Relaxed point defects in ZnBeSi2N4 (I-4)

Each is one defect in a periodic cell, named by the atoms that it adds and removes. Nearby atoms may have rearranged, and its site needn't be the most stable one. Unless it was free, the lattice is the bulk crystal's, which may come from another functional.

Co in place of one Be atom (Be22CoN92Si46Zn23, charge +1, atomic moments summing to 3.6 μB), relaxed in r2SCAN:
184
Lattice="4.2398 8.4796 -8.2566 8.4796 -4.2398 8.2566 6.3597 -10.5995 -4.1283" pbc="T T T"
N 11.577 -3.046 -9.362
N 7.332 1.2 -9.357
N 9.543 -1.273 -9.31
Zn 12.722 -4.252 -8.256
Zn 8.475 -4.248 -8.256
Si 10.603 -2.154 -8.226
Zn 8.454 0.019 -8.236
Si 6.348 2.128 -8.248
N 11.53 -5.383 -7.153
N 13.906 -3.1 -7.159
N 7.285 -1.144 -7.157
N 11.523 -1.137 -7.162
N 9.677 1.145 -7.161
N 7.284 3.104 -7.152
N 5.431 5.381 -7.152
N 9.671 -3.117 -7.141
Be 8.486 -6.358 -6.197
Be 12.723 -6.365 -6.195
Si 10.607 -4.251 -6.185
Si 6.359 -4.236 -6.194
Si 14.827 -4.244 -6.202
Be 8.479 -2.122 -6.191
Be 12.722 -2.121 -6.191
Si 6.355 0.001 -6.192
Si 10.6 0.004 -6.19
Be 8.475 2.127 -6.188
Si 6.357 4.242 -6.188
Be 4.235 6.35 -6.193
N 7.502 -7.557 -5.224
N 11.746 -7.556 -5.235
N 9.464 -5.173 -5.228
N 13.697 -5.168 -5.234
N 7.502 -3.312 -5.234
N 11.742 -3.312 -5.232
N 5.222 -0.929 -5.233
N 9.462 -0.925 -5.239
N 13.698 -0.92 -5.239
N 7.503 0.926 -5.239
N 11.74 0.931 -5.237
N 5.219 3.313 -5.231
N 9.462 3.314 -5.23
N 3.258 5.167 -5.231
N 7.502 5.164 -5.23
Si 8.52 -8.475 -4.161
Zn 6.374 -6.335 -4.153
Si 16.921 -4.244 -4.16
Zn 10.619 -6.359 -4.139
Zn 14.826 -6.369 -4.139
Si 8.488 -4.231 -4.136
Si 12.723 -4.237 -4.129
Zn 6.364 -2.117 -4.131
Zn 10.605 -2.113 -4.13
Zn 14.83 -2.11 -4.134
Si 4.244 -0.001 -4.13
Si 8.48 0 -4.132
Si 12.72 0.005 -4.131
Zn 6.365 2.12 -4.135
Zn 10.604 2.123 -4.126
Si 4.24 4.24 -4.129
Si 8.479 4.236 -4.127
N 7.634 -9.533 -3.077
N 5.083 -7.423 -3.076
N 11.794 -9.463 -3.025
N 9.412 -7.5 -3.025
N 13.645 -7.505 -3.027
N 17.878 -7.506 -3.029
N 7.558 -5.212 -3.029
N 11.797 -5.217 -3.027
N 16.028 -5.219 -3.025
N 5.169 -3.258 -3.027
N 9.412 -3.256 -3.031
N 13.648 -3.254 -3.027
N 3.316 -0.979 -3.026
N 7.557 -0.98 -3.028
N 11.795 -0.975 -3.029
N 5.176 0.978 -3.033
N 9.408 0.979 -3.03
N 3.317 3.259 -3.025
N 7.553 3.257 -3.027
N 9.404 5.219 -3.026
Co 6.36 -8.477 -2.064
Be 10.613 -8.481 -2.064
Be 14.824 -8.498 -2.067
Si 12.721 -6.36 -2.068
Si 16.908 -6.406 -2.079
Si 8.53 -6.312 -2.081
Be 6.363 -4.227 -2.067
Be 10.616 -4.222 -2.07
Be 14.828 -4.236 -2.063
Si 4.241 -2.119 -2.065
Si 8.483 -2.118 -2.067
Si 12.721 -2.112 -2.066
Be 2.128 -0.002 -2.069
Be 6.363 -0.004 -2.069
Be 10.599 -0.001 -2.068
Be 14.824 0.017 -2.063
Si 4.256 2.119 -2.077
Si 8.476 2.114 -2.068
Si 12.717 2.119 -2.066
Be 10.592 4.234 -2.069
Si 8.525 -10.645 -2.049
Si 4.193 -6.308 -2.048
N 9.626 -9.673 -1.101
N 13.856 -9.681 -1.1
N 11.583 -7.286 -1.103
N 15.791 -7.312 -1.105
N 7.416 -7.201 -1.052
N 5.38 -5.427 -1.103
N 9.649 -5.407 -1.107
N 13.858 -5.432 -1.104
N 3.099 -3.047 -1.105
N 7.345 -3.047 -1.104
N 11.585 -3.039 -1.105
N 5.384 -1.197 -1.106
N 9.621 -1.192 -1.105
N 13.858 -1.185 -1.102
N 3.122 1.188 -1.116
N 7.34 1.187 -1.105
N 11.578 1.191 -1.106
N 9.616 3.042 -1.105
Si 10.607 -10.603 0.006
Si 14.84 -10.602 0.002
Zn 8.507 -8.489 0.023
Zn 12.724 -8.481 -0.002
Si 10.613 -6.35 0
Si 14.829 -6.364 0
Si 6.357 -6.319 0.031
Zn 4.233 -4.226 0.013
Zn 8.488 -4.229 0.003
Zn 12.717 -4.235 -0.002
Si 2.124 -2.128 0.001
Si 6.363 -2.121 0
Si 10.601 -2.116 0
Zn 4.251 -0.009 -0.002
Zn 8.474 -0.008 -0.001
Zn 12.714 0 0.004
Si 6.362 2.114 -0.003
Si 10.591 2.108 -0.008
Zn 12.702 4.214 -0.022
N 13.913 -11.579 1.111
N 11.528 -9.618 1.104
N 15.764 -9.621 1.108
N 9.676 -7.329 1.101
N 13.908 -7.338 1.107
N 7.293 -5.36 1.117
N 11.531 -5.376 1.107
N 5.437 -3.1 1.106
N 9.676 -3.096 1.106
N 13.909 -3.097 1.105
N 3.069 -1.165 1.106
N 7.287 -1.144 1.106
N 11.525 -1.139 1.106
N 9.668 1.134 1.101
Si 14.84 -12.72 2.062
Be 12.716 -10.596 2.062
Si 10.604 -8.474 2.063
Be 8.483 -6.351 2.069
Be 12.719 -6.355 2.065
Si 6.361 -4.227 2.078
Si 10.602 -4.235 2.067
Be 4.253 -2.132 2.07
Be 8.482 -2.119 2.068
Be 12.716 -2.119 2.068
Si 6.36 -0.006 2.065
Si 10.596 -0.002 2.066
N 13.697 -13.643 3.032
N 11.72 -11.788 3.011
N 13.693 -9.403 3.027
N 11.74 -7.546 3.022
N 9.46 -5.161 3.026
N 7.502 -3.306 3.034
N 11.742 -3.312 3.028
N 5.22 -0.931 3.029
N 9.46 -0.929 3.03
Si 12.715 -8.467 4.128
Zn 10.6 -6.352 4.125
Si 8.482 -4.237 4.132
Zn 6.36 -2.117 4.134
Zn 10.605 -2.121 4.129
N 11.768 -9.43 5.232
N 9.404 -7.491 5.227
N 7.553 -5.216 5.236
N 9.409 -3.259 5.238
N 9.625 -5.434 7.155

One interstitial Ag atom (AgBe12N48Si24Zn12, charge +1), loosely relaxed in r2SCAN:
97
Lattice="-6.3597 -6.3597 -4.1283 6.3597 -6.3597 -4.1283 4.2398 -4.2398 8.2566" pbc="T T T"
N 1.181 -11.615 -7.157
Be -0.015 -10.614 -6.233
N -3.208 -9.412 -5.314
N 0.954 -9.456 -5.243
N 1.089 -13.559 -5.039
Si -4.177 -8.523 -4.198
Si -0.017 -8.5 -4.156
Si 4.162 -8.453 -4.205
Si 0.003 -12.577 -4.129
Zn 2.128 -10.603 -4.137
Zn -2.128 -6.391 -4.146
N 4.894 -7.241 -3.284
N 0.914 -7.519 -3.065
N -0.938 -5.243 -3.05
N 3.224 -5.141 -3.061
N 3.344 -13.672 -3.018
N 0.906 -11.683 -2.999
N -0.953 -9.458 -3.038
N 3.307 -9.442 -3.039
N -3.328 -7.527 -3.026
Ag 6.354 -8.48 -2.462
Be 2.108 -12.706 -2.085
Si -0.026 -10.568 -2.053
Si 4.205 -10.6 -2.071
Be -2.125 -8.489 -2.087
Be 2.092 -8.474 -2.104
Si -4.221 -6.366 -2.06
Si -0.006 -6.382 -2.092
Si 4.149 -6.282 -2.117
Be -2.126 -4.256 -2.087
Be 2.098 -4.218 -2.101
N 3.062 -15.76 -1.174
N 3.063 -7.271 -1.155
N -1.147 -11.56 -1.124
N 3.058 -11.534 -1.133
N 1.122 -9.653 -1.108
N -1.15 -7.292 -1.116
N 1.127 -5.461 -1.141
N -3.083 -5.419 -1.118
N 5.356 -5.423 -1.148
N -1.173 -3.041 -1.133
N 5.251 -9.767 -0.923
Be 6.342 -8.492 -0.239
Zn 4.212 -12.742 -0.071
Zn -0.029 -4.271 -0.069
Si 6.321 -10.755 -0.001
Si 2.086 -10.61 -0.022
Zn -4.06 -8.507 0.015
Zn -0.02 -8.477 -0.006
Zn 4.035 -8.466 0.002
Si 2.096 -6.372 -0.023
Si -2.103 -6.34 -0.011
Zn 4.214 -4.238 -0.016
N 7.184 -9.548 0.943
N 1.452 -3.375 0.862
N 3.059 -13.879 1.043
N 5.497 -7.425 0.952
N 5.392 -11.658 1.1
N 1.182 -11.601 1.068
N 3 -9.652 1.113
N -1.197 -9.641 1.088
N 1.178 -7.352 1.092
N 3.111 -5.485 1.09
N -1.192 -5.36 1.109
Si 6.316 -12.787 2.036
Si 2.144 -12.732 2.003
Be -0.002 -10.627 2.044
Be 4.212 -10.63 2.043
Si -2.113 -8.485 2.045
Be -0.004 -6.384 2.042
Si 2.183 -4.337 2.031
Be 8.531 -10.663 2.067
Si 2.084 -8.501 2.062
Si 6.343 -8.492 2.09
Be 4.198 -6.38 2.065
N 7.431 -11.798 2.92
N 3.259 -11.807 2.992
N 0.961 -9.44 3.016
N 5.202 -9.418 2.992
N -0.975 -7.578 3.01
N 3.253 -7.578 3.002
N 7.481 -7.552 2.98
N 0.98 -5.205 3
N 3.276 -3.363 3.003
Zn -2.108 -10.579 4.052
Zn 6.35 -10.615 4.101
Si -0.013 -8.518 4.117
Si 4.223 -8.502 4.115
Si 8.458 -8.479 4.09
Zn 2.114 -6.402 4.128
Zn 6.345 -6.378 4.122
Si 4.248 -4.272 4.121
N 0.912 -7.539 5.208
N 5.14 -7.511 5.207
N 3.302 -5.237 5.215
Si 4.232 -6.379 6.179
N 5.39 -5.463 7.125

One interstitial Ag atom (AgBe12N48Si24Zn12, charge +3), loosely relaxed in r2SCAN:
97
Lattice="-6.3597 -6.3597 -4.1283 6.3597 -6.3597 -4.1283 4.2398 -4.2398 8.2566" pbc="T T T"
N 1.166 -11.576 -7.188
Be -0.045 -10.61 -6.218
N 0.932 -9.451 -5.255
N -3.238 -9.435 -5.287
N 1.22 -13.582 -5.171
Si -4.191 -8.493 -4.256
Si -0.017 -8.495 -4.154
Si 4.102 -8.501 -4.214
Zn 2.072 -10.615 -4.138
N 4.864 -7.302 -3.221
N 3.334 -13.684 -3.01
N 0.894 -11.75 -3.037
N -0.948 -9.477 -3.049
N 3.272 -9.476 -3.041
N -3.355 -7.519 -3.004
N 0.903 -7.518 -3.046
N -0.943 -5.227 -3.03
N 3.206 -5.168 -3.044
Ag 6.17 -8.507 -2.246
Be 2.06 -12.73 -2.064
Si 4.123 -10.692 -2.103
Si -0.027 -10.614 -2.074
Be -1.956 -8.475 -2.092
Be 2.073 -8.498 -2.085
Si -0.002 -6.367 -2.086
Si 4.103 -6.282 -2.065
Si -4.182 -6.202 -2.084
Be -2.103 -4.225 -2.081
Be 2.066 -4.229 -2.101
Be -4.172 -8.504 -1.92
N 3.005 -11.59 -1.127
N -1.192 -11.522 -1.122
N 1.106 -9.683 -1.122
N -1.146 -7.3 -1.123
N 3.053 -7.313 -1.123
N 5.376 -5.493 -1.149
N -3.045 -5.368 -1.114
N 1.122 -5.436 -1.104
N -1.155 -3.029 -1.095
N 5.165 -9.862 -0.994
Zn 4.186 -12.753 -0.041
Si 6.314 -10.697 0.013
Si 2.069 -10.623 -0.025
Zn -0.014 -8.499 -0.006
Zn 4.173 -8.491 -0.001
Si -2.114 -6.364 -0.021
Si 2.084 -6.402 -0.014
Si 6.367 -6.379 -0.016
Zn -0.03 -4.257 -0.023
Zn 4.245 -4.273 -0.024
Zn 8.466 -8.514 0.296
N 5.43 -7.384 1.046
N 1.436 -3.237 1.047
N 3.025 -13.89 1.071
N 1.153 -11.597 1.088
N 5.361 -11.641 1.087
N 3.003 -9.652 1.086
N 7.213 -9.685 1.101
N -1.216 -9.63 1.096
N 1.159 -7.358 1.096
N 3.094 -5.483 1.076
N -1.205 -5.391 1.092
Si 6.292 -12.773 2.024
Si 2.121 -12.731 2.012
Be 8.421 -10.654 2.048
Be -0.009 -10.603 2.039
Be 4.201 -10.629 2.047
Be -0.035 -6.396 2.047
Be 4.246 -6.418 2.04
Si -2.116 -8.487 2.069
Si 2.09 -8.498 2.052
Si 6.298 -8.519 2.055
Si 2.17 -4.445 2.063
N 3.233 -11.814 3.006
N 7.405 -11.816 2.951
N 0.959 -9.44 3.017
N 5.166 -9.432 3.002
N 9.415 -9.421 3.004
N -0.99 -7.56 3.012
N 3.237 -7.573 3.003
N 7.451 -7.579 2.983
N 0.949 -5.208 3.006
N 3.181 -3.294 3.011
Zn 2.144 -10.597 4.093
Zn 6.311 -10.615 4.096
Zn 10.57 -10.598 4.11
Si -0.01 -8.481 4.095
Si 4.212 -8.492 4.11
Si 8.424 -8.48 4.112
Zn 2.105 -6.404 4.13
Zn 6.32 -6.372 4.103
Si 4.219 -4.243 4.134
N 0.909 -7.529 5.214
N 5.129 -7.501 5.216
N 3.273 -5.221 5.214
Si 4.207 -6.361 6.167
N 5.351 -5.446 7.149

One interstitial Ag atom (AgBe12N48Si24Zn12, charge -1), loosely relaxed in r2SCAN:
97
Lattice="-6.3597 -6.3597 -4.1283 6.3597 -6.3597 -4.1283 4.2398 -4.2398 8.2566" pbc="T T T"
N 1.189 -11.591 -7.165
Be -0.027 -10.614 -6.22
N -3.221 -9.405 -5.283
N 0.933 -9.435 -5.271
N 1.198 -13.581 -5.136
Zn 2.071 -10.615 -4.167
Si -4.177 -8.484 -4.191
Si -0.015 -8.489 -4.162
Si 4.115 -8.471 -4.201
N 4.816 -7.176 -3.361
N 0.88 -11.741 -3.051
N -0.946 -9.467 -3.057
N 3.339 -13.679 -3.012
N 3.253 -9.479 -3.048
N -3.302 -7.487 -3.047
N 0.902 -7.505 -3.048
N -0.942 -5.22 -3.027
N 3.19 -5.106 -3.037
Ag 5.883 -8.441 -2.184
Be 2.049 -12.731 -2.069
Si 4.12 -10.691 -2.072
Si -0.033 -10.609 -2.084
Be -2.089 -8.49 -2.082
Be 2.088 -8.488 -2.092
Si -0.007 -6.358 -2.074
Si -4.171 -6.299 -2.082
Si 4.113 -6.272 -2.118
Be -2.12 -4.228 -2.065
Be 2.072 -4.196 -2.083
N 3.073 -15.734 -1.126
N 2.963 -11.616 -1.138
N -1.166 -11.54 -1.114
N 1.105 -9.681 -1.126
N -3.06 -9.643 -1.12
N -1.148 -7.292 -1.122
N 3.052 -7.272 -1.136
N 5.361 -5.475 -1.147
N -3.052 -5.387 -1.117
N 1.106 -5.421 -1.094
N -1.166 -3.027 -1.102
N 5.07 -9.935 -0.928
Si 6.505 -10.493 -0.167
Zn 4.245 -12.678 -0.031
Si -2.124 -10.593 -0.002
Si 2.077 -10.619 -0.023
Zn -0.03 -8.501 -0.021
Zn 4.171 -8.483 -0.001
Si -2.118 -6.361 -0.018
Si 2.088 -6.371 -0.004
Si 6.362 -6.392 -0.028
Zn 4.212 -4.271 -0.004
Zn -0.028 -4.211 0.032
Zn 8.514 -8.589 0.329
N 5.447 -11.573 1.043
N 1.404 -3.206 0.998
N 3.048 -13.865 1.061
N 1.164 -11.588 1.095
N -1.201 -9.629 1.114
N 2.995 -9.645 1.092
N 1.167 -7.379 1.069
N 5.427 -7.379 1.066
N -1.217 -5.393 1.091
N 3.06 -5.446 1.114
N 7.255 -9.689 1.26
Si 2.136 -12.723 2.017
Si 6.287 -12.729 1.986
Be 4.265 -10.62 1.993
Si 2.095 -8.501 2.044
Be 4.227 -6.398 2.043
Be -0.007 -10.606 2.057
Be 8.418 -10.63 2.111
Si -2.121 -8.475 2.076
Si 6.316 -8.511 2.081
Be -0.025 -6.439 2.065
Si 2.076 -4.374 2.139
Be 1.498 -2.437 2.528
N 3.259 -11.797 2.989
N 7.388 -11.839 2.952
N 0.964 -9.423 3.019
N 5.163 -9.414 3.024
N -0.992 -7.575 3.025
N 3.24 -7.575 3.008
N 7.449 -7.541 3.005
N 0.943 -5.398 2.989
Zn -2.111 -10.574 4.081
Zn 2.145 -10.599 4.09
Zn 6.338 -10.599 4.089
Si -0.007 -8.487 4.115
Si 4.21 -8.485 4.122
Si 8.44 -8.456 4.102
Zn 6.329 -6.363 4.125
Zn 2.117 -6.418 4.164
N 0.913 -7.542 5.233
N 5.121 -7.486 5.226
N 3.29 -5.213 5.228
Si 4.213 -6.35 6.194
N 5.38 -5.442 7.145

One interstitial Ag atom (AgBe12N48Si24Zn12, charge +2, atomic moments summing to 0.8 μB), loosely relaxed in r2SCAN:
97
Lattice="-6.3597 -6.3597 -4.1283 6.3597 -6.3597 -4.1283 4.2398 -4.2398 8.2566" pbc="T T T"
N 1.171 -11.574 -7.182
Be -0.043 -10.614 -6.219
N -3.232 -9.436 -5.294
N 0.933 -9.457 -5.249
N 1.237 -13.572 -5.145
Si -4.194 -8.503 -4.258
Si -0.019 -8.497 -4.156
Si 4.122 -8.494 -4.204
Zn 2.081 -10.613 -4.131
N 4.879 -7.295 -3.246
N 3.338 -13.68 -3.011
N 0.89 -11.746 -3.035
N -0.952 -9.475 -3.047
N 3.278 -9.478 -3.039
N -3.36 -7.517 -3.006
N 0.901 -7.518 -3.048
N -0.945 -5.231 -3.034
N 3.209 -5.165 -3.048
Ag 6.149 -8.501 -2.158
Be 2.057 -12.729 -2.063
Si 4.126 -10.689 -2.091
Si -0.03 -10.613 -2.074
Be -1.97 -8.474 -2.091
Be 2.082 -8.499 -2.089
Si -0.002 -6.365 -2.086
Si 4.118 -6.296 -2.088
Si -4.182 -6.203 -2.073
Be -2.1 -4.221 -2.079
Be 2.07 -4.233 -2.105
Be -4.207 -8.502 -1.929
N 5.378 -5.493 -1.152
N 3.061 -15.771 -1.133
N 2.996 -11.595 -1.128
N -1.195 -11.521 -1.122
N 1.105 -9.681 -1.122
N -1.149 -7.299 -1.125
N 3.056 -7.308 -1.137
N -3.038 -5.362 -1.115
N 1.118 -5.437 -1.103
N -1.155 -3.031 -1.104
N 5.14 -9.894 -0.957
Zn 4.187 -12.75 -0.043
Si 6.305 -10.7 0.018
Si 2.069 -10.622 -0.021
Zn -0.014 -8.496 -0.008
Zn 4.166 -8.486 0.004
Si -2.113 -6.359 -0.019
Si 2.09 -6.404 -0.024
Si 6.371 -6.381 -0.018
Zn 4.244 -4.278 -0.031
Zn -0.028 -4.24 -0.012
Zn 8.472 -8.517 0.298
N 5.43 -7.382 1.049
N 1.444 -3.233 1.028
N 3.027 -13.891 1.066
N 5.364 -11.653 1.098
N 1.152 -11.603 1.083
N 2.998 -9.652 1.091
N 7.213 -9.687 1.102
N -1.217 -9.626 1.092
N 1.162 -7.358 1.093
N 3.095 -5.486 1.074
N -1.203 -5.388 1.092
Si 6.295 -12.778 2.032
Si 2.12 -12.736 2.008
Be -0.01 -10.61 2.037
Be 4.199 -10.629 2.044
Si 2.091 -8.505 2.048
Be -0.032 -6.391 2.044
Be 4.242 -6.419 2.036
Si 2.164 -4.434 2.046
Be 8.423 -10.65 2.055
Si -2.12 -8.483 2.068
Si 6.299 -8.519 2.053
N 3.23 -11.817 3.005
N 7.407 -11.824 2.954
N 0.955 -9.439 3.017
N 5.166 -9.433 3.003
N -0.986 -7.559 3.01
N 3.234 -7.574 3.004
N 7.447 -7.577 2.984
N 0.951 -5.204 3.003
N 3.178 -3.292 3.007
Zn 2.139 -10.601 4.093
Zn 6.319 -10.616 4.095
Si -0.011 -8.481 4.097
Si 4.21 -8.494 4.11
Si 8.428 -8.484 4.101
Zn 2.102 -6.399 4.127
Zn 6.316 -6.374 4.101
Si 4.215 -4.239 4.131
N 0.91 -7.528 5.213
N 5.124 -7.502 5.213
N 3.274 -5.22 5.213
Si 4.208 -6.361 6.168
N 5.359 -5.447 7.142
Zn 4.221 -4.232 8.228

One interstitial Mg atom (Be12MgN48Si24Zn12, charge +2), loosely relaxed in r2SCAN:
97
Lattice="-6.3597 -6.3597 -4.1283 6.3597 -6.3597 -4.1283 4.2398 -4.2398 8.2566" pbc="T T T"
N 1.198 -11.588 -7.129
Be -0.062 -10.61 -6.229
N 0.918 -9.339 -5.276
N 0.977 -13.655 -5.232
N -3.277 -9.432 -5.241
Zn 2.096 -10.62 -4.675
Si 4.277 -8.462 -4.165
Si -0.044 -8.465 -4.12
Zn -2.136 -6.36 -4.127
N 0.807 -11.728 -3.068
N 3.406 -9.469 -3.055
N 3.319 -13.718 -3.011
N -0.993 -9.446 -3.03
N -3.314 -7.532 -3.042
N 0.915 -7.501 -3.024
N 5.175 -7.495 -3.036
N -0.929 -5.23 -3.028
N 3.295 -5.229 -3.034
Mg 2.108 -10.605 -2.395
Be -2.156 -8.477 -2.061
Be 6.39 -8.467 -2.075
Be 2.148 -8.236 -2.092
Si -4.24 -6.422 -2.094
Si -0.015 -6.357 -2.054
Si 4.239 -6.354 -2.089
Be -2.066 -4.244 -2.095
Be 2.109 -4.249 -2.074
Be 2.126 -12.97 -2.044
Si -0.222 -10.629 -2.048
Si 4.438 -10.587 -2.048
N 3.1 -15.77 -1.089
N 3.167 -11.48 -1.069
N 1.044 -9.758 -1.062
N 5.454 -9.628 -1.081
N -1.135 -7.311 -1.096
N 3.103 -7.272 -1.104
N -3.05 -5.512 -1.141
N 1.138 -5.446 -1.11
N 5.361 -5.434 -1.125
N -1.13 -3.059 -1.118
Zn 4.256 -12.738 0.027
Si 6.399 -10.59 0.018
Zn -0.016 -8.485 0.026
Zn 4.22 -8.494 -0.003
Zn 8.469 -8.488 -0.002
Si -2.093 -6.391 0.016
Si 2.108 -6.355 0.01
Si 6.308 -6.391 -0.034
Zn 4.202 -4.263 -0.022
Zn 0.021 -4.242 -0.026
Si 2.112 -2.144 -0.012
Si 2.104 -10.612 0.101
N 3.028 -13.86 1.093
N 1.174 -11.608 1.128
N 5.425 -11.547 1.091
N -1.203 -9.639 1.112
N 3.037 -9.611 1.125
N 7.303 -9.62 1.127
N 1.191 -7.353 1.103
N 5.408 -7.358 1.096
N -1.144 -5.409 1.104
N 3.037 -5.391 1.109
N 1.188 -3.11 1.101
Si 6.353 -12.666 2.042
Si 2.105 -12.741 2.08
Be -0.021 -10.612 2.086
Be 4.23 -10.593 2.075
Be 8.482 -10.595 2.082
Si -2.108 -8.505 2.087
Si 2.103 -8.479 2.087
Si 6.333 -8.498 2.058
Be 0.029 -6.388 2.08
Be 4.185 -6.396 2.074
Si 2.114 -4.246 2.068
N 3.235 -11.787 3.028
N 7.494 -11.787 3.03
N 0.965 -9.412 3.035
N 5.202 -9.415 3.024
N -0.979 -7.559 3.038
N 3.24 -7.561 3.039
N 7.48 -7.576 3.028
N 0.983 -5.177 3.036
N 3.247 -3.313 3.035
N 5.123 -5.22 3.057
Zn -2.109 -10.602 4.125
Zn 6.346 -10.591 4.113
Si -0.002 -8.485 4.142
Si 4.233 -8.484 4.129
Si 8.468 -8.498 4.135
Zn 2.118 -6.366 4.145
Zn 6.345 -6.367 4.13
Si 4.189 -4.247 4.163
N 5.164 -7.508 5.226
N 0.911 -7.499 5.257
N 3.286 -5.223 5.262
Si 4.245 -6.365 6.185
N 5.377 -5.442 7.155

One interstitial Mg atom (Be12MgN48Si24Zn12), loosely relaxed in r2SCAN:
97
Lattice="-6.3597 -6.3597 -4.1283 6.3597 -6.3597 -4.1283 4.2398 -4.2398 8.2566" pbc="T T T"
N 1.151 -11.546 -7.193
Be -0.041 -10.596 -6.212
N -3.233 -9.414 -5.292
N 0.947 -9.427 -5.256
N 1.111 -13.546 -5.215
Si -0.012 -8.488 -4.158
Si 4.164 -8.479 -4.154
Si -0.003 -12.713 -4.139
Zn 2.083 -10.604 -4.141
N 3.278 -13.722 -3.056
N -0.928 -9.478 -3.065
N 5.021 -7.404 -3.123
N 0.9 -11.745 -3.031
N 3.274 -9.477 -3.034
N -3.401 -7.515 -3.013
N 0.902 -7.507 -3.042
N -0.956 -5.224 -3.028
N 3.244 -5.184 -3.037
Be 2.059 -12.745 -2.069
Si 4.133 -10.679 -2.068
Si -0.025 -10.614 -2.074
Be -1.956 -8.519 -2.061
Be 2.092 -8.489 -2.072
Si -0.009 -6.358 -2.079
Si 4.161 -6.328 -2.086
Si -4.235 -6.213 -2.086
Be -2.126 -4.225 -2.07
Be 2.085 -4.234 -2.09
Mg 6.217 -8.56 -2.012
N -3.018 -9.604 -1.165
N 3.058 -15.773 -1.122
N 2.994 -11.608 -1.128
N 1.112 -9.682 -1.119
N -1.149 -7.288 -1.125
N 3.059 -7.278 -1.108
N 5.35 -5.454 -1.121
N -3.07 -5.383 -1.125
N 1.115 -5.431 -1.106
N -1.163 -3.022 -1.107
N 5.15 -9.838 -1.002
Si 6.386 -10.59 -0.062
Si 2.123 -2.125 -0.146
Zn 4.226 -12.712 -0.021
Si -2.121 -10.577 -0.031
Si 2.082 -10.622 -0.019
Zn -0.028 -8.5 -0.017
Zn 4.16 -8.487 0.016
Si -2.149 -6.377 -0.024
Si 2.084 -6.362 0.013
Zn -0.055 -4.258 -0.03
Zn 4.187 -4.268 0.017
Zn 8.377 -8.604 0.202
N 1.301 -3.138 0.961
N 3.034 -13.871 1.067
N 1.159 -11.59 1.09
N 5.415 -11.593 1.079
N -1.212 -9.625 1.1
N 2.999 -9.649 1.1
N 1.158 -7.374 1.077
N 5.425 -7.37 1.062
N -1.238 -5.404 1.085
N 2.988 -5.389 1.147
N 7.215 -9.703 1.232
Si 2.126 -12.723 2.016
Si 6.312 -12.731 2.029
Be -0.025 -10.588 2.041
Be 4.225 -10.617 2.034
Si -2.157 -8.492 2.05
Si 2.087 -8.499 2.049
Be 8.425 -10.628 2.094
Si 6.303 -8.507 2.084
Be -0.058 -6.442 2.051
Be 4.193 -6.366 2.055
Si 1.969 -4.301 2.167
Be 2.107 -2.215 2.233
N 3.237 -11.798 3.009
N 7.435 -11.824 3.001
N 0.952 -9.424 3.024
N 5.156 -9.422 3.028
N -1.026 -7.572 2.997
N 3.231 -7.568 3.004
N 7.452 -7.561 3.011
N 0.877 -5.365 3.012
N 5.189 -5.188 3.006
Zn 2.113 -10.606 4.113
Zn 6.331 -10.602 4.103
Zn 10.571 -10.59 4.103
Si -0.026 -8.462 4.093
Si 4.198 -8.484 4.118
Si 8.44 -8.48 4.107
Zn 2.1 -6.406 4.133
Zn 6.327 -6.37 4.119
N 0.901 -7.523 5.224
N 5.122 -7.498 5.22
N 3.275 -5.203 5.19
Si 4.199 -6.344 6.16
N 5.351 -5.407 7.103
